Relaxed point defects in SnAg2Te2S (Cc)

Each is one defect in a periodic cell, named by the atoms that it adds and removes. Nearby atoms may have rearranged, and its site needn't be the most stable one. Unless it was free, the lattice is the bulk crystal's, which may come from another functional.

One S vacancy (Ag16S7Sn8Te16, charge -2), relaxed in r2SCAN:
47
Lattice="-6.1331 6.7368 6.9955 -6.1331 -6.7368 6.9955 8.9691 6.7368 7.1732" pbc="T T T"
Sn -1.039 -0.889 3.629
Ag -1.006 3.128 3.926
S -2.278 1.06 4.441
Te 1.586 3.603 4.505
Ag -2.234 5.202 6.943
Sn -6.003 -5.71 7.067
Sn -2.577 0.412 7.172
Ag 1.062 3.738 7.212
Ag -6.069 3.784 7.158
Ag 5.358 5.485 7.351
Te 0.098 1.234 7.883
Te -3.544 3.011 7.945
Te 3.842 3.282 8.002
S 0.156 5.917 8.13
S 7.829 5.814 8.222
Sn -3.465 -0.772 10.311
Ag 0.318 1.144 10.63
Ag -7.139 1.414 10.64
Ag 3.543 2.944 10.716
Ag -3.778 2.98 10.7
Sn 0.233 5.72 10.668
Ag -3.379 8.034 10.655
Ag 4.31 7.98 10.722
Ag 0.045 9.906 10.855
Te -8.729 3.623 11.112
Te -8.311 -1.098 11.186
Te 2.915 5.591 11.305
Te -4.543 5.576 11.372
Te -1.027 3.428 11.49
Te -0.93 -1.105 11.583
Te 2.8 10.128 11.571
S 2.772 0.822 11.703
S -0.946 7.725 11.676
S -4.826 0.962 11.793
Ag -8.059 2.841 13.562
Ag 2.255 5.46 13.942
Ag -0.932 3.781 14.221
Ag -4.62 5.752 14.163
Sn -4.618 1.157 14.254
Sn -0.837 7.821 14.267
Te -9.506 0.917 14.856
Te -1.954 1.238 14.931
Te 1.849 7.971 14.95
Te -5.898 3.455 15.085
S -2.136 5.812 15.147
Te 1.645 3.221 15.25
Sn -2.017 5.629 17.711

One Ag vacancy (Ag15S8Sn8Te16, charge -1), relaxed in r2SCAN:
47
Lattice="-6.1331 6.7368 6.9955 -6.1331 -6.7368 6.9955 8.9691 6.7368 7.1732" pbc="T T T"
Sn -1.117 -1.073 3.595
Ag -1.137 2.969 3.73
S -2.393 0.905 4.531
Te 1.317 3.468 4.917
Ag -5.93 -1.211 7.024
Sn -6.09 -5.67 7.067
Sn -2.195 1.041 7.113
Ag 5.21 5.371 7.071
Ag -2.208 5.501 7.116
Ag -2.464 -3.056 7.165
Te 0.489 1.437 7.64
Te 3.751 3.182 7.891
Te -3.599 3.259 7.932
S -3.521 -0.924 8.047
S 7.681 5.847 8.191
S 0.186 5.873 8.154
Ag 0.397 1.283 10.428
Ag -7.165 1.195 10.58
Ag 3.86 3.031 10.63
Ag 4.139 7.941 10.645
Sn -3.532 -1.159 10.658
Ag -3.633 2.956 10.698
Sn 0.287 5.744 10.663
Ag -3.625 8.091 10.655
Ag 0.083 9.774 10.791
Te -8.36 -1.218 11.3
Te -0.837 -1.093 11.28
Te -4.594 5.52 11.288
Te -8.601 3.407 11.385
Te 2.935 5.554 11.417
Te -0.973 3.44 11.493
S -4.748 0.895 11.63
Te 2.78 10.146 11.568
S 2.802 0.921 11.655
S -1.013 7.669 11.677
Ag -4.634 5.635 14.107
Sn -4.67 1.067 14.198
Ag -1.004 3.659 14.264
Sn -0.847 7.775 14.252
Ag 2.689 10.51 14.327
Te -2.002 1.113 14.86
Te -9.584 1.165 14.859
Te 1.813 7.925 14.946
Te -5.935 3.379 15.013
Te 1.639 3.353 15.145
S -2.123 5.767 15.148
Sn -2.04 5.669 17.728

One Sn vacancy (Ag16S8Sn7Te16, charge -4), relaxed in r2SCAN:
47
Lattice="-6.1331 6.7368 6.9955 -6.1331 -6.7368 6.9955 8.9691 6.7368 7.1732" pbc="T T T"
Sn -1.146 -1.187 3.564
Te 1.215 3.671 4.435
S -2.345 0.837 4.578
Sn -2.223 1.006 7.076
Ag 1.067 3.861 7.247
Ag -2.65 5.814 7.191
Ag -2.232 -3.1 7.325
Ag -6.27 3.545 7.287
Ag 5.489 5.696 7.4
Te 0.398 1.177 7.891
Te -3.559 3.255 7.932
Te 3.885 3.449 7.886
S -3.479 -0.961 8.009
S 7.85 5.627 8.335
S -0.281 5.742 8.331
Ag -7.161 -2.831 9.684
Sn -3.459 -0.88 10.549
Ag -7.201 1.192 10.468
Ag 3.906 3.049 10.644
Ag -3.524 8.137 10.557
Ag 0.397 1.216 10.683
Ag -3.381 3.241 10.728
Sn 0.093 5.589 10.728
Ag 0.094 9.755 10.713
Ag 4.181 7.943 10.848
S -4.705 1.127 11.198
Te -8.526 -1.143 11.339
Te -4.625 5.649 11.376
Te 2.788 5.557 11.388
Te -0.888 -1.17 11.469
S 2.824 0.97 11.497
Te -8.591 3.352 11.51
S -1.115 7.664 11.634
Te 2.737 10.182 11.649
Te -0.886 3.348 11.97
Sn -4.412 0.646 14.009
Ag 2.249 4.99 14.152
Ag -4.612 5.405 14.16
Sn -0.999 7.827 14.186
Te -10.055 1.516 14.815
Te 2.22 2.263 14.781
Ag -0.347 3.854 14.823
Te 1.679 7.682 14.84
Te -5.748 3.035 14.952
Te -1.692 1.421 15.103
S -2.116 5.752 15.087
Sn -2.212 5.772 17.677

One interstitial S atom (Ag16S9Sn8Te16, charge -2), loosely relaxed in r2SCAN:
49
Lattice="-6.1331 6.7368 6.9955 -6.1331 -6.7368 6.9955 8.9691 6.7368 7.1732" pbc="T T T"
S -1.151 -0.921 1.454
Ag -1.531 3.074 3.756
Sn -0.985 -1.096 3.913
Te 1.195 3.393 4.476
S -2.413 0.877 4.621
Ag 6.108 5.681 6.345
Ag -6.168 -1.09 7.118
Sn -2.273 1.11 7.149
Ag -2.526 -3.016 7.212
Ag 1.453 3.837 7.248
Ag -2.306 5.486 7.225
Te 4.259 3.814 7.325
Sn -6.119 -5.689 7.409
Te 0.454 1.252 7.735
S -3.688 -0.887 7.916
Te -3.786 3.265 7.864
S 0.172 5.837 8.112
Ag 4.258 3.862 10.072
Sn -3.633 -1.16 10.469
Ag 4.128 7.901 10.468
Ag -7.233 1.134 10.633
Ag 0.741 1.384 10.585
Ag -3.773 2.942 10.596
Te -0.9 -1.14 10.662
Sn 0.186 5.781 10.713
Ag -3.368 7.981 10.728
Ag 0.126 9.664 10.843
Te -1.017 3.374 11.277
Te -8.59 -1.148 11.421
S -4.791 0.843 11.533
Te -8.575 3.417 11.466
Te -4.457 5.495 11.48
Te 2.819 5.664 11.511
Te 2.804 10.09 11.463
S -1.021 7.648 11.75
S 2.09 0.167 12.458
Ag -0.983 3.374 14.026
Sn -4.625 1.007 14.097
Ag 2.367 10.502 14.195
Ag -4.489 5.465 14.266
Te -1.904 0.847 14.699
Sn -1.214 7.815 14.694
Te -9.576 1.19 14.937
Te -5.95 3.235 15.012
S -2.027 5.41 14.99
Te 1.541 7.981 15.042
Te 1.543 3.374 15.181
S -2.521 8.118 16.872
Sn -2.218 5.797 17.634

One interstitial Te atom (Ag16S8Sn8Te17, charge -2), relaxed in r2SCAN:
49
Lattice="-6.1331 6.7368 6.9955 -6.1331 -6.7368 6.9955 8.9691 6.7368 7.1732" pbc="T T T"
Sn -1.367 -1.011 3.446
Ag -1.516 2.953 3.571
S -2.702 0.883 4.25
Te 1.185 3.295 4.445
Ag 5.357 5.836 6.76
Ag 0.185 -1.022 6.951
Sn -2.135 0.812 7.047
Ag 1.915 3.45 7.082
Ag -2.002 5.506 7.142
Sn -5.834 -5.718 7.243
Ag -2.392 -2.836 7.302
S 0.545 5.702 7.486
Te -3.602 3.309 7.671
S -3.829 -0.95 8.128
S 7.711 5.87 8.063
Te 4.359 3.677 8.226
Te 1.611 0.811 8.443
Te -0.462 2.654 8.909
Ag -3.641 3.306 10.427
Sn -0.309 5.679 10.402
Sn -3.705 -1.113 10.607
Ag -7.244 1.266 10.609
Ag -3.387 7.895 10.698
Ag 3.753 7.851 10.658
Ag -0.078 9.407 10.874
Ag 3.801 3.225 10.98
Te -0.988 -1.386 11.061
Ag 0.555 0.918 11.202
Te -8.314 -1.2 11.319
S -4.727 1.082 11.335
Te 2.42 5.567 11.326
Te -4.899 5.631 11.374
Te 2.629 10.25 11.468
Te -8.601 3.452 11.554
Te -1.164 3.066 11.788
S 3.016 0.98 11.88
S -1.21 7.588 12.083
Sn -4.692 1.061 13.848
Ag 2.841 5.608 14.034
Ag 2.725 10.553 14.232
Sn -0.737 7.988 14.452
Ag -0.993 3.698 14.606
Te -9.295 1.191 14.911
Te -2.117 1.221 14.865
Te 1.735 3.298 15.007
Te 1.927 8.018 15.024
Te -5.954 3.17 15.125
S -1.884 5.88 15.27
Sn -1.976 5.694 17.806

One interstitial Te atom (Ag16S8Sn8Te17, charge -1, atomic moments summing to 0.7 μB), relaxed in r2SCAN:
49
Lattice="-6.1331 6.7368 6.9955 -6.1331 -6.7368 6.9955 8.9691 6.7368 7.1732" pbc="T T T"
Sn -1.354 -1.027 3.442
Ag -1.49 2.929 3.587
S -2.684 0.865 4.275
Te 1.179 3.327 4.446
Ag 5.391 5.855 6.751
Ag 0.221 -0.983 6.946
Sn -2.134 0.763 6.999
Ag 1.796 3.517 7.104
Ag -1.997 5.469 7.094
Sn -5.847 -5.686 7.245
Ag -2.35 -2.88 7.268
S 0.519 5.735 7.556
Te -3.613 3.263 7.653
S -3.796 -0.998 8.102
S 7.725 5.878 8.077
Te 4.313 3.69 8.177
Te 1.556 0.918 8.443
Te -0.549 2.691 8.947
Ag -3.633 3.292 10.431
Sn -0.258 5.69 10.458
Sn -3.664 -1.112 10.58
Ag -7.231 1.225 10.621
Ag -3.401 7.937 10.666
Ag 3.764 7.879 10.657
Ag -0.11 9.355 10.781
Ag 3.825 3.205 10.901
Te -0.943 -1.423 11.078
Ag 0.533 0.893 11.228
Te -8.316 -1.217 11.307
S -4.721 1.068 11.328
Te -4.887 5.644 11.359
Te 2.49 5.558 11.351
Te -8.6 3.42 11.513
Te 2.609 10.248 11.483
Te -1.159 3.057 11.831
S 2.987 0.994 11.886
S -1.221 7.597 12.102
Sn -4.659 1.057 13.833
Ag 2.864 5.604 14.058
Ag 2.689 10.535 14.223
Sn -0.744 7.978 14.472
Ag -1.008 3.718 14.653
Te -9.302 1.18 14.887
Te -2.093 1.214 14.876
Te 1.723 3.328 15.039
Te 1.924 7.998 15.031
Te -5.899 3.198 15.091
S -1.941 5.914 15.309
Sn -1.989 5.702 17.843

One interstitial Ag atom (Ag17S8Sn8Te16, charge +1), loosely relaxed in r2SCAN:
49
Lattice="-6.1331 6.7368 6.9955 -6.1331 -6.7368 6.9955 8.9691 6.7368 7.1732" pbc="T T T"
Sn -1.087 -1.132 3.588
Ag -1.301 2.973 3.693
S -2.401 0.847 4.476
Te 1.343 3.432 4.534
Ag -6.015 -1.172 6.957
Sn -2.347 0.904 7.024
Ag 5.316 5.381 7.033
Sn -6.075 -5.661 7.088
Ag -2.263 5.381 7.116
Ag -2.456 -3.079 7.188
Ag 1.216 3.807 7.295
Te 0.361 1.119 7.698
Te -3.764 3.161 7.828
S -3.613 -1.016 8.049
Te 3.888 3.301 8.074
S 0.165 5.925 8.174
S 7.687 5.881 8.218
Ag -1.115 3.286 8.946
Ag 4.182 7.974 10.542
Sn -3.463 -1.087 10.634
Ag -7.142 1.164 10.582
Ag 0.315 1.285 10.553
Ag -3.546 3.008 10.64
Ag -3.467 7.979 10.565
Ag 3.9 2.996 10.833
Sn 0.346 5.744 10.762
Ag 0.112 9.679 10.819
Te -8.368 -1.21 11.31
Te -0.783 -1.185 11.264
Te -4.565 5.529 11.302
Te -8.544 3.364 11.436
Te 3.016 5.587 11.372
S -4.712 0.927 11.538
Te 2.791 10.117 11.534
S 2.751 0.917 11.693
S -1.036 7.642 11.692
Te -0.934 3.464 11.763
Sn -4.625 1.097 14.113
Ag -4.482 5.366 14.064
Ag 2.389 10.513 14.214
Sn -0.899 7.807 14.255
Ag -1.048 3.704 14.649
Te -9.555 1.11 14.784
Te -1.959 1.102 14.77
Te 1.752 7.923 14.962
Te -5.96 3.305 15.055
Te 1.652 3.367 15.123
S -2.185 5.844 15.221
Sn -2.06 5.694 17.794

One interstitial Sn atom (Ag16S8Sn9Te16, charge +2), relaxed in r2SCAN:
49
Lattice="-6.1331 6.7368 6.9955 -6.1331 -6.7368 6.9955 8.9691 6.7368 7.1732" pbc="T T T"
Ag 1.781 1.439 3.208
Sn -1.246 -1.177 3.533
Ag -1.774 2.84 3.554
Te 1.036 3.712 4.492
S -2.494 0.755 4.614
Sn 2.5 1.313 5.983
Ag -5.93 -1.273 7.007
Sn -6.08 -5.671 7.07
Sn -2.364 1.063 7.13
Ag -2.031 5.543 7.107
Ag 5.335 5.533 7.079
Ag -2.469 -2.948 7.218
Ag -6.159 3.818 7.161
Ag 1.2 3.702 7.299
Te -6.848 1.214 7.897
Te 4.062 3.296 8.024
Te -3.51 3.405 7.977
Te 0.278 1.115 8.093
S -3.553 -0.911 8.161
S 0.288 5.842 8.234
S 7.715 5.825 8.162
Ag 4.08 8.072 10.578
Sn -3.342 -0.992 10.719
Ag -7.026 1.161 10.651
Ag -3.5 2.939 10.683
Ag 3.929 3.038 10.786
Sn 0.444 5.608 10.81
Ag 0.177 9.538 10.838
Ag 0.421 1.175 10.975
Te -4.668 5.526 11.116
Te -0.692 -1.332 11.319
Te -8.292 -1.24 11.318
Te 3.101 5.593 11.432
Te -8.542 3.277 11.488
Te -0.957 3.413 11.643
Te 2.786 10.234 11.604
S -4.66 0.951 11.667
S 2.85 0.96 11.698
S -0.788 7.528 11.891
Ag -5.145 5.441 13.83
Sn -4.551 1.045 14.221
Ag -1.105 3.88 14.379
Sn -0.506 7.774 14.437
Te -9.534 1.177 14.698
Te -1.893 1.226 14.835
Te -5.991 3.205 15.098
Te 1.596 3.329 15.096
S -2.073 5.98 15.27
Sn -1.974 5.73 17.802

S in place of one Ag atom (Ag15S9Sn8Te16, charge +1), loosely relaxed in r2SCAN:
48
Lattice="-6.1331 6.7368 6.9955 -6.1331 -6.7368 6.9955 8.9691 6.7368 7.1732" pbc="T T T"
Sn -1.115 -1.065 3.612
Ag -1.401 2.99 3.832
Te 1.464 3.3 4.544
S -2.454 0.857 4.6
S 2.126 4.112 6.735
Ag -2.549 -2.992 7.017
Ag 5.553 5.79 7.019
Sn -6.06 -5.599 7.055
Ag -6.068 -1.191 7.085
Ag -6.202 3.799 7.111
Ag -2.418 5.43 7.116
Sn -2.286 0.988 7.164
Te 0.368 1.247 7.67
Te 4.218 3.47 7.858
S -3.621 -0.96 8.102
Te -3.659 3.196 8.07
S 7.823 5.874 8.203
S -0.051 5.937 8.254
Ag 0.345 1.298 10.422
Ag -7.152 1.209 10.567
Ag 3.739 3.08 10.598
Ag -3.385 7.783 10.562
Sn -3.404 -1.019 10.658
Sn 0.24 5.644 10.694
Ag 4.108 7.926 10.72
Ag 0.076 9.699 10.701
Ag -3.634 2.852 10.828
Te -8.398 -1.158 11.339
Te -0.736 -1.154 11.27
Te -8.663 3.407 11.264
Te -4.602 5.432 11.324
Te 2.877 5.56 11.475
S 2.78 0.954 11.643
Te -0.998 3.375 11.626
Te 2.726 10.145 11.564
S -4.812 0.814 11.687
S -0.994 7.635 11.677
Ag -4.697 5.501 14.118
Sn -0.851 7.63 14.202
Sn -4.723 0.989 14.274
Ag -1.048 3.728 14.375
Te -9.554 1.214 14.802
Te -2.053 1.175 14.942
Te -6.048 3.296 14.958
Te 1.765 7.999 14.954
S -2.25 5.783 15.202
Te 1.61 3.351 15.273
Sn -2.086 5.676 17.768

Te in place of one Ag atom (Ag15S8Sn8Te17, charge +3), relaxed in r2SCAN:
48
Lattice="-6.1331 6.7368 6.9955 -6.1331 -6.7368 6.9955 8.9691 6.7368 7.1732" pbc="T T T"
Sn -1.137 -1.058 3.545
Ag -1.368 3.066 3.66
Te 1.452 3.161 3.977
S -2.389 0.941 4.516
Te 1.485 3.399 6.797
Ag -2.596 -2.932 6.98
Ag -5.965 -1.222 7.022
Sn -2.394 1.147 7.046
Sn -6.083 -5.632 7.11
Ag -6.194 3.778 7.145
Ag -2.314 5.541 7.117
Ag 5.342 5.585 7.07
S -3.564 -0.865 8.043
Te 0.376 1.031 7.959
Te 4.094 3.336 8.129
Te -3.596 3.367 8.117
S 7.732 5.843 8.16
S 0.013 6.056 8.307
Ag -7.17 1.21 10.534
Ag -3.18 7.609 10.488
Sn -3.454 -0.925 10.613
Ag 4.167 7.993 10.639
Sn 0.316 5.739 10.749
Ag 0.125 9.761 10.73
Ag 0.426 1.327 10.81
Ag -3.686 2.823 10.839
Ag 3.723 3.039 10.899
Te -0.779 -1.128 11.277
Te -8.643 3.407 11.256
Te -4.616 5.442 11.284
Te -8.356 -1.148 11.359
Te 2.966 5.622 11.436
Te -1.042 3.497 11.557
Te 2.751 10.125 11.59
S -4.868 0.833 11.726
S 2.807 0.877 11.728
S -0.942 7.712 11.729
Ag -4.531 5.4 14.045
Sn -4.699 1.114 14.318
Ag -1.14 3.786 14.296
Sn -0.764 7.681 14.259
Te -9.546 1.266 14.747
Te -2.011 1.209 14.872
Te -6.094 3.377 14.98
Te 1.862 7.944 14.953
Te 1.555 3.38 15.092
S -2.19 5.858 15.231
Sn -2.036 5.633 17.798

Te in place of one Ag atom (Ag15S8Sn8Te17, charge +1), loosely relaxed in r2SCAN:
48
Lattice="-6.1331 6.7368 6.9955 -6.1331 -6.7368 6.9955 8.9691 6.7368 7.1732" pbc="T T T"
Sn -1.043 -1.105 3.632
Ag -1.185 2.976 3.72
Te 1.416 3.459 4.47
S -2.287 0.864 4.639
Ag -6.025 3.628 6.97
Ag -2.324 5.577 6.971
Sn -6.018 -5.826 7.174
Ag -2.531 -2.825 7.17
Sn -2.17 1.079 7.217
Ag 1.269 3.736 7.216
Ag 5.483 5.56 7.246
Te 0.487 1.144 7.859
Te -3.503 3.34 8.002
S 0.084 5.777 8.05
Te 3.944 3.436 8.07
S -3.531 -0.784 8.164
S 7.869 5.601 8.226
Ag -3.376 8.002 10.523
Ag 0.477 1.164 10.623
Sn 0.193 5.682 10.583
Sn -3.359 -1.021 10.675
Ag -7.063 1.221 10.708
Ag 4.447 8.142 10.676
Ag 0.041 9.74 10.73
Ag -3.611 3 10.75
Ag 3.884 3.045 10.825
Te 2.952 5.743 11.13
Te -8.306 -1.21 11.215
Te -4.512 5.578 11.287
Te -8.541 3.399 11.427
Te 2.768 10.178 11.429
Te -0.732 -1.178 11.456
Te -0.93 3.357 11.524
S -4.678 0.918 11.626
S -0.984 7.66 11.671
S 2.847 0.941 11.76
Te 2.098 5.339 13.834
Ag -4.651 5.396 14.028
Ag -1.655 3.874 14.115
Sn -4.67 0.999 14.205
Sn -0.961 7.885 14.223
Te -9.498 1.297 14.752
Te -2.001 1.203 14.883
Te -6.033 3.255 14.987
Te 1.734 7.919 15
Te 1.09 2.718 15.197
S -2.247 5.97 15.229
Sn -2.003 5.733 17.782

Ag in place of one S atom (Ag17S7Sn8Te16, charge +1), relaxed in r2SCAN:
48
Lattice="-6.1331 6.7368 6.9955 -6.1331 -6.7368 6.9955 8.9691 6.7368 7.1732" pbc="T T T"
Sn -1.064 -0.949 3.583
Ag -1.151 3.172 3.794
S -2.325 1.055 4.421
Te 1.39 3.259 4.78
Sn -6.017 -5.643 7.038
Sn -2.477 0.725 7.001
Ag -2.18 5.402 6.967
Ag -6.067 3.862 7.112
Ag 5.392 5.573 7.255
Ag 1.2 3.625 7.492
Ag -3.866 -1.423 7.905
Te 0.211 1.095 7.868
Te -3.499 3.18 7.911
Te 3.968 3.366 7.98
S 0.192 5.848 8.15
S 7.815 5.867 8.183
Sn -3.6 -1.187 10.632
Ag 0.26 1.234 10.639
Ag -7.123 1.418 10.599
Ag -3.744 2.809 10.629
Ag 3.653 3.026 10.698
Sn 0.245 5.728 10.707
Ag -3.406 7.904 10.67
Ag 4.249 8.022 10.705
Ag 0.087 9.907 10.785
Te -8.341 -1.04 11.219
Te -8.714 3.576 11.231
Te -4.549 5.426 11.275
Te 2.934 5.624 11.317
Te -0.949 -1.114 11.485
Te -1.076 3.469 11.543
Te 2.79 10.178 11.557
S -4.804 0.815 11.733
S 2.746 0.916 11.654
S -0.946 7.748 11.663
Ag -8.242 3.188 13.814
Ag -4.533 5.633 14.026
Ag 2.485 5.603 13.991
Sn -4.598 1.074 14.227
Sn -0.8 7.828 14.233
Ag -0.929 3.771 14.285
Te -9.528 1.053 14.894
Te -1.938 1.23 14.932
Te -5.834 3.42 15.036
Te 1.874 8.064 14.962
S -2.116 5.853 15.136
Te 1.709 3.366 15.204
Sn -2.033 5.696 17.699

Ag in place of one S atom (Ag17S7Sn8Te16, charge -1), loosely relaxed in r2SCAN:
48
Lattice="-6.1331 6.7368 6.9955 -6.1331 -6.7368 6.9955 8.9691 6.7368 7.1732" pbc="T T T"
Sn -1.001 -0.911 3.541
Ag -1.04 3.24 3.857
S -2.208 1.077 4.378
Te 1.53 3.34 4.666
Ag -2.221 5.316 6.918
Sn -5.988 -5.608 7.033
Sn -2.398 0.373 6.95
Ag -5.875 4.04 7.089
Ag 0.941 3.789 7.348
Ag 5.291 5.44 7.312
Te -3.446 2.982 7.814
Te 0.159 1.184 7.873
Te 3.788 3.253 8.019
S 7.812 5.907 8.147
S 0.124 5.967 8.254
Ag -4.749 0.421 8.627
Ag -7.005 1.478 10.528
Ag -3.947 2.733 10.53
Sn -3.624 -1.034 10.597
Ag 0.234 1.171 10.636
Ag -3.353 7.861 10.664
Ag 3.585 2.951 10.753
Sn 0.267 5.684 10.771
Ag 4.326 7.986 10.788
Ag 0.034 9.888 10.905
Te -8.69 3.621 11.108
Te -8.301 -0.995 11.155
Te -4.516 5.392 11.279
Te 2.962 5.583 11.354
Te -0.998 -1.115 11.539
Te -1.137 3.436 11.464
Te 2.813 10.163 11.558
S 2.729 0.839 11.677
S -0.945 7.708 11.695
S -4.856 0.852 11.961
Ag -8.015 2.947 13.584
Ag 2.54 5.647 14.062
Ag -4.569 5.734 14.052
Ag -0.915 3.669 14.204
Sn -0.929 7.777 14.263
Sn -4.61 1.183 14.4
Te -9.491 0.996 14.841
Te 1.817 8.22 14.819
Te -1.932 1.188 14.994
Te -5.876 3.499 15.127
S -2.119 5.729 15.116
Te 1.696 3.357 15.199
Sn -2.019 5.664 17.688

Ag in place of one Te atom (Ag17S8Sn8Te15, charge +1), relaxed in r2SCAN:
48
Lattice="-6.1331 6.7368 6.9955 -6.1331 -6.7368 6.9955 8.9691 6.7368 7.1732" pbc="T T T"
Sn -1.074 -1.194 3.558
Ag -1.195 2.755 3.577
S -2.339 0.729 4.486
Te 1.314 3.476 4.559
Ag -3.686 3.523 5.927
Ag -1.994 6.017 6.811
Sn -6.05 -5.702 7.093
Ag -5.979 -1.272 7.107
Sn -2.441 1.374 7.061
Ag 5.354 5.496 7.168
Ag -2.369 -2.779 7.287
Ag 1.29 3.638 7.336
Te 0.247 1.111 7.737
S -3.599 -0.754 8.106
Te 3.954 3.363 8.134
S 0.208 5.786 8.127
S 7.783 5.751 8.172
Ag 0.392 1.146 10.488
Sn -3.441 -1.075 10.604
Ag 4.264 7.768 10.588
Ag -3.382 8.077 10.618
Ag -7.175 1.146 10.729
Sn 0.266 5.678 10.72
Ag 3.914 3.013 10.882
Ag 0.113 9.722 10.87
Te -8.382 -1.398 11.21
Ag -3.681 3.031 11.205
Te -4.529 5.577 11.161
Te -0.794 -1.185 11.388
Te -0.975 3.337 11.427
Te 2.904 5.552 11.483
Te 2.915 10.059 11.507
S -4.751 0.873 11.616
Te -8.539 3.362 11.557
S 2.769 0.923 11.696
S -0.999 7.649 11.71
Ag -4.671 5.469 13.948
Ag 2.332 10.344 14.143
Sn -4.639 1.039 14.202
Ag -1.155 3.785 14.175
Sn -0.879 7.849 14.272
Te -1.971 1.189 14.833
Te -9.549 1.352 14.824
Te 1.521 3.263 15.028
Te -5.909 3.314 15.109
S -2.21 5.872 15.111
Te 1.766 7.842 15.097
Sn -2.091 5.744 17.663

Ag in place of one Te atom (Ag17S8Sn8Te15, charge -1), loosely relaxed in r2SCAN:
48
Lattice="-6.1331 6.7368 6.9955 -6.1331 -6.7368 6.9955 8.9691 6.7368 7.1732" pbc="T T T"
Sn -1.189 -1.164 3.649
Ag -1.363 2.924 3.826
S -2.41 0.789 4.573
Te 1.337 3.401 4.591
Ag -3.727 3.651 6.181
Ag -5.998 -1.168 7.071
Ag -2.107 6.014 7.102
Ag -2.369 -2.814 7.236
Sn -2.432 1.391 7.169
Ag 5.244 5.42 7.238
Sn -6.171 -5.561 7.332
Ag 1.326 3.593 7.37
Te 0.316 1.022 7.694
S -3.589 -0.794 8.14
Te 3.981 3.16 8.134
S 0.262 5.776 8.118
S 7.667 5.835 8.298
Ag 0.575 1.023 10.464
Sn -3.44 -1.146 10.627
Sn 0.336 5.679 10.692
Ag 4.137 7.868 10.718
Ag -7.235 1.087 10.755
Ag -3.259 8.026 10.763
Ag 0.408 9.859 10.772
Ag 3.745 2.76 10.87
Te -0.987 3.283 10.978
Te -4.595 5.532 10.972
Ag -3.721 3.006 11.186
Te -0.798 -1.197 11.441
Te 2.972 5.436 11.438
Te -8.521 -1.274 11.464
Te -8.64 3.338 11.517
S -0.808 7.777 11.517
Te 3.047 10.266 11.533
S -4.746 0.827 11.616
S 2.601 0.901 12.091
Ag -0.878 3.44 13.75
Ag -4.502 5.49 13.756
Sn -0.884 7.663 14.088
Sn -4.611 1.041 14.195
Ag 2.286 10.477 14.152
S -2.013 5.58 14.456
Te -1.967 1.152 14.91
Te -9.633 1.426 14.962
Te -5.845 3.376 14.971
Te 1.707 7.916 15.082
Te 1.474 3.437 15.229
Sn -2.129 6.113 17.423

Ag in place of one Sn atom (Ag17S8Sn7Te16, charge -3), loosely relaxed in r2SCAN:
48
Lattice="-6.1331 6.7368 6.9955 -6.1331 -6.7368 6.9955 8.9691 6.7368 7.1732" pbc="T T T"
Sn -1.18 -1.13 3.486
Ag -1.394 3.03 3.574
S -2.402 0.891 4.519
Te 1.287 3.402 4.485
Ag -6.014 -5.796 7.02
Ag -6.091 -1.32 7.025
Sn -2.344 1.039 7.081
Ag -2.2 5.627 7.111
Ag 1.273 3.744 7.216
Ag -6.265 3.763 7.236
Ag 5.333 5.539 7.222
Ag -2.434 -3.076 7.319
Te 0.305 1.186 7.839
Te -3.567 3.367 7.911
S -3.61 -0.965 8.037
Te 3.933 3.309 8.017
S 0.237 5.824 8.144
S 7.67 5.799 8.234
Ag -7.222 1.202 10.52
Sn -3.525 -1.098 10.615
Ag 0.445 1.183 10.635
Ag -3.381 7.988 10.577
Ag 4.145 7.989 10.63
Ag -3.643 3.029 10.673
Sn 0.324 5.659 10.704
Ag 3.945 2.962 10.781
Ag 0.137 9.73 10.836
Te -8.442 -1.175 11.299
Te -4.654 5.565 11.286
Te -0.878 -1.179 11.375
Te 2.989 5.55 11.385
S -4.756 0.916 11.547
Te -8.557 3.392 11.541
Te -0.981 3.402 11.525
S 2.785 0.918 11.606
Te 2.797 10.181 11.614
S -0.986 7.627 11.667
Ag -4.619 5.55 14.036
Sn -4.624 1.081 14.164
Sn -0.86 7.785 14.227
Ag -0.917 3.842 14.322
Te -1.953 1.275 14.82
Te -9.545 1.18 14.872
Te 1.802 7.901 14.904
Te 1.597 3.191 15.041
Te -5.88 3.355 15.065
S -2.195 5.848 15.092
Sn -2.121 5.773 17.71

Ag in place of one Sn atom (Ag17S8Sn7Te16, charge -1, atomic moments summing to 1.4 μB), loosely relaxed in r2SCAN:
48
Lattice="-6.1331 6.7368 6.9955 -6.1331 -6.7368 6.9955 8.9691 6.7368 7.1732" pbc="T T T"
Sn -1.172 -1.09 3.534
Ag -1.431 3.088 3.601
Te 1.292 3.378 4.396
S -2.403 0.926 4.556
Ag -6.071 -5.782 6.956
Ag -6.071 -1.296 7.014
Sn -2.327 1.033 7.117
Ag 1.234 3.697 7.149
Ag -6.293 3.781 7.22
Ag 5.382 5.505 7.214
Ag -2.23 5.595 7.154
Ag -2.507 -3.103 7.27
Te 0.322 1.166 7.86
Te -3.601 3.326 7.95
Te 3.91 3.318 7.956
S -3.605 -0.962 8.068
S 0.227 5.811 8.109
S 7.681 5.811 8.283
Ag -7.223 1.226 10.506
Sn -3.475 -1.074 10.643
Ag 0.434 1.202 10.648
Ag -3.317 7.95 10.599
Ag 4.141 7.997 10.639
Ag -3.647 3.023 10.705
Ag 3.93 3.001 10.694
Sn 0.344 5.656 10.69
Ag 0.162 9.736 10.749
Te -4.635 5.578 11.301
Te -0.828 -1.193 11.384
Te -8.44 -1.12 11.366
Te 2.993 5.559 11.391
Te -8.582 3.4 11.506
S -4.76 0.916 11.585
S 2.803 0.963 11.583
Te -0.972 3.397 11.56
S -0.941 7.641 11.649
Te 2.791 10.181 11.618
Ag -4.578 5.537 14.072
Sn -4.608 1.067 14.167
Sn -0.856 7.789 14.226
Ag -0.94 3.795 14.321
Te -1.947 1.213 14.845
Te -9.626 1.167 14.869
Te 1.797 7.91 14.91
Te -5.929 3.328 14.986
Te 1.633 3.218 15.067
S -2.165 5.82 15.133
Sn -2.131 5.769 17.729
